Relaxed structures from a DFT study of AsH3 adsorbed on Si0.5Ge0.5(100), with OH on each dimer's Si and H on its Ge, on alternate sides of the row

They can include metastable forms and reference structures, such as a clean host or a free molecule. Learned potentials proposed many of the starting structures, and made any amorphous part.

A slab (AsGe28H27O4Si28), relaxed in r2SCAN+rVV10 with the first 32 atoms held:
88
Lattice="11.0667 0 0 0 11.0667 0 0 0 28" pbc="T T F"
H 3.598 0.842 5.015
H 9.121 0.841 5.006
H 4.704 1.916 5.021
H 10.257 1.954 5.036
H 0.807 3.582 5.037
H 6.372 3.599 5.017
H 1.93 4.685 5.029
H 7.483 4.721 5.046
H 9.133 6.326 5.044
H 3.584 6.371 5
H 4.724 7.489 5.036
H 10.237 7.505 5.044
H 0.831 9.102 5.049
H 6.342 9.119 5.042
H 1.928 10.234 5.017
H 7.467 10.225 5.018
Ge 2.767 0 5.959
Ge 8.3 0 5.959
Si 0 2.767 5.959
Ge 5.533 2.767 5.959
Ge 2.767 5.533 5.959
Si 8.3 5.533 5.959
Si 0 8.3 5.959
Si 5.533 8.3 5.959
Si 1.383 1.383 7.343
Ge 6.917 1.383 7.343
Si 4.15 4.15 7.343
Ge 9.683 4.15 7.343
Si 1.383 6.917 7.343
Si 6.917 6.917 7.343
Ge 4.15 9.683 7.343
Ge 9.683 9.683 7.343
Si 2.723 2.811 8.674
Si 0.049 5.518 8.702
Ge 5.535 5.53 8.72
Ge 2.755 8.275 8.743
Si 8.258 8.305 8.688
Si 5.546 11.052 8.715
Ge 0.003 0.038 8.762
Ge 8.333 2.737 8.787
Ge 4.115 1.391 9.988
Ge 9.665 6.905 9.99
Si 1.369 4.136 10.131
Si 6.932 4.158 10.061
Si 1.398 9.693 10.065
Si 9.719 1.393 10.222
Ge 4.164 6.914 10.22
Ge 6.903 9.668 10.163
Ge 5.53 2.779 11.379
Si 8.281 5.54 11.352
Ge 11.054 8.319 11.386
Si 2.771 11.056 11.358
Si 0.04 2.767 11.561
Ge 2.73 5.496 11.622
Si 5.538 8.304 11.632
Ge 8.338 11.057 11.626
Si 1.451 1.297 12.807
Ge 9.641 4.23 12.832
Si 6.989 6.841 12.834
Si 4.083 9.764 12.834
Ge 6.833 1.426 12.929
Si 9.76 9.61 12.92
Ge 4.217 4.085 12.97
Ge 1.294 6.979 12.958
Si 5.007 0.429 14.114
Ge 3.262 2.162 14.139
Ge 7.789 3.316 14.138
Si 6.076 5.074 14.115
Ge 8.802 7.766 14.12
Ge 2.247 8.91 14.118
Si 0.475 10.622 14.071
Si 10.527 6.013 14.151
O 11.064 0.002 15.596
H 2.824 2.49 15.582
H 8.191 2.98 15.586
H 8.362 8.124 15.552
H 2.648 8.615 15.575
O 5.376 10.934 15.631
O 10.813 5.447 15.675
O 5.658 5.501 15.668
H 2.759 5.936 15.753
H 0.575 0.61 16.067
H 6.223 6.147 16.101
H 5.932 0.429 16.178
H 0.5 5.798 16.163
As 3.107 6.217 17.203
H 2.956 4.752 17.573
H 1.648 6.5 17.564

A slab (AsGe28H27O4Si28), relaxed in r2SCAN+rVV10 with the first 32 atoms held:
88
Lattice="11.0667 0 0 0 11.0667 0 0 0 28" pbc="T T F"
H 3.598 0.842 5.015
H 9.121 0.841 5.006
H 4.704 1.916 5.021
H 10.257 1.954 5.036
H 0.807 3.582 5.037
H 6.372 3.599 5.017
H 1.93 4.685 5.029
H 7.483 4.721 5.046
H 9.133 6.326 5.044
H 3.584 6.371 5
H 4.724 7.489 5.036
H 10.237 7.505 5.044
H 0.831 9.102 5.049
H 6.342 9.119 5.042
H 1.928 10.234 5.017
H 7.467 10.225 5.018
Ge 2.767 0 5.959
Ge 8.3 0 5.959
Si 0 2.767 5.959
Ge 5.533 2.767 5.959
Ge 2.767 5.533 5.959
Si 8.3 5.533 5.959
Si 0 8.3 5.959
Si 5.533 8.3 5.959
Si 1.383 1.383 7.343
Ge 6.917 1.383 7.343
Si 4.15 4.15 7.343
Ge 9.683 4.15 7.343
Si 1.383 6.917 7.343
Si 6.917 6.917 7.343
Ge 4.15 9.683 7.343
Ge 9.683 9.683 7.343
Si 2.724 2.808 8.674
Si 0.047 5.517 8.703
Ge 5.539 5.526 8.722
Ge 2.755 8.274 8.742
Si 8.257 8.307 8.687
Si 5.548 11.052 8.714
Ge 11.065 0.042 8.76
Ge 8.333 2.737 8.788
Ge 4.119 1.39 9.989
Ge 9.662 6.906 9.988
Si 1.363 4.129 10.128
Si 6.935 4.154 10.07
Si 1.394 9.697 10.057
Si 9.717 1.395 10.229
Ge 4.167 6.912 10.214
Ge 6.91 9.677 10.165
Ge 5.535 2.771 11.39
Si 8.284 5.541 11.359
Ge 11.048 8.328 11.376
Si 2.767 11.055 11.351
Ge 8.34 -0.001 11.644
Si 0.036 2.764 11.573
Ge 2.729 5.487 11.604
Si 5.543 8.308 11.62
Si 1.456 1.29 12.813
Si 6.985 6.849 12.829
Si 4.086 9.763 12.813
Ge 9.636 4.23 12.851
Ge 1.294 6.975 12.921
Si 9.769 9.614 12.931
Ge 6.833 1.429 12.966
Ge 4.207 4.08 12.959
Si 4.996 0.412 14.127
Ge 3.263 2.159 14.143
Si 6.033 5.109 14.113
Si 10.538 6.026 14.136
Ge 8.802 7.769 14.117
Ge 2.276 8.87 14.101
Si 0.517 10.589 14.073
Ge 7.758 3.357 14.154
H 2.818 2.49 15.582
H 8.168 3.065 15.61
O 5.563 5.561 15.638
H 8.367 8.123 15.553
H 2.672 8.533 15.55
O 5.306 10.878 15.634
O 0.092 11.009 15.627
H 8.275 0.382 15.743
O 10.888 5.485 15.663
H 6.027 0.202 16.142
H 0.682 0.553 16.079
H 6.114 6.21 16.084
H 0.369 6.052 16.212
As 8.615 0.656 17.195
H 7.157 0.959 17.544
H 8.44 10.259 17.563

A slab (AsGe28H27O4Si28), relaxed in r2SCAN+rVV10 with the first 32 atoms held:
88
Lattice="11.0667 0 0 0 11.0667 0 0 0 28" pbc="T T F"
H 3.598 0.842 5.015
H 9.121 0.841 5.006
H 4.704 1.916 5.021
H 10.257 1.954 5.036
H 0.807 3.582 5.037
H 6.372 3.599 5.017
H 1.93 4.685 5.029
H 7.483 4.721 5.046
H 9.133 6.326 5.044
H 3.584 6.371 5
H 4.724 7.489 5.036
H 10.237 7.505 5.044
H 0.831 9.102 5.049
H 6.342 9.119 5.042
H 1.928 10.234 5.017
H 7.467 10.225 5.018
Ge 2.767 0 5.959
Ge 8.3 0 5.959
Si 0 2.767 5.959
Ge 5.533 2.767 5.959
Ge 2.767 5.533 5.959
Si 8.3 5.533 5.959
Si 0 8.3 5.959
Si 5.533 8.3 5.959
Si 1.383 1.383 7.343
Ge 6.917 1.383 7.343
Si 4.15 4.15 7.343
Ge 9.683 4.15 7.343
Si 1.383 6.917 7.343
Si 6.917 6.917 7.343
Ge 4.15 9.683 7.343
Ge 9.683 9.683 7.343
Si 2.723 2.809 8.675
Si 0.05 5.516 8.702
Ge 5.536 5.53 8.72
Ge 2.754 8.275 8.742
Si 8.257 8.306 8.688
Si 5.546 11.053 8.715
Ge 0.002 0.04 8.761
Ge 8.333 2.737 8.786
Ge 4.115 1.391 9.992
Ge 9.667 6.905 9.987
Si 1.368 4.133 10.133
Si 6.933 4.157 10.062
Si 1.398 9.694 10.063
Si 9.719 1.395 10.223
Ge 4.163 6.914 10.218
Ge 6.904 9.672 10.163
Si 8.286 5.538 11.35
Ge 5.529 2.782 11.384
Ge 11.052 8.322 11.381
Si 2.771 11.053 11.36
Si 0.038 2.766 11.567
Ge 2.728 5.495 11.62
Si 5.537 8.306 11.627
Ge 8.339 11.062 11.629
Si 1.451 1.291 12.812
Ge 9.638 4.23 12.842
Si 6.99 6.844 12.819
Si 4.083 9.759 12.837
Ge 6.832 1.43 12.935
Ge 1.292 6.98 12.947
Si 9.764 9.614 12.918
Ge 4.213 4.088 12.975
Si 5.007 0.427 14.116
Ge 3.262 2.16 14.14
Ge 7.779 3.327 14.147
Si 6.069 5.093 14.111
Si 10.523 6.026 14.143
Ge 8.796 7.772 14.109
Ge 2.255 8.893 14.125
Si 0.484 10.61 14.078
H 8.353 8.127 15.542
H 2.824 2.479 15.585
H 8.182 2.99 15.595
H 2.653 8.561 15.574
O 5.374 10.931 15.633
O 0 11.054 15.602
O 10.82 5.486 15.677
O 5.651 5.571 15.65
H 2.699 5.49 15.861
H 0.591 0.568 16.09
H 6.26 6.178 16.081
H 5.898 0.443 16.194
H 0.458 5.912 16.178
As 3.077 5.331 17.323
H 3.561 6.764 17.404
H 1.683 5.737 17.795
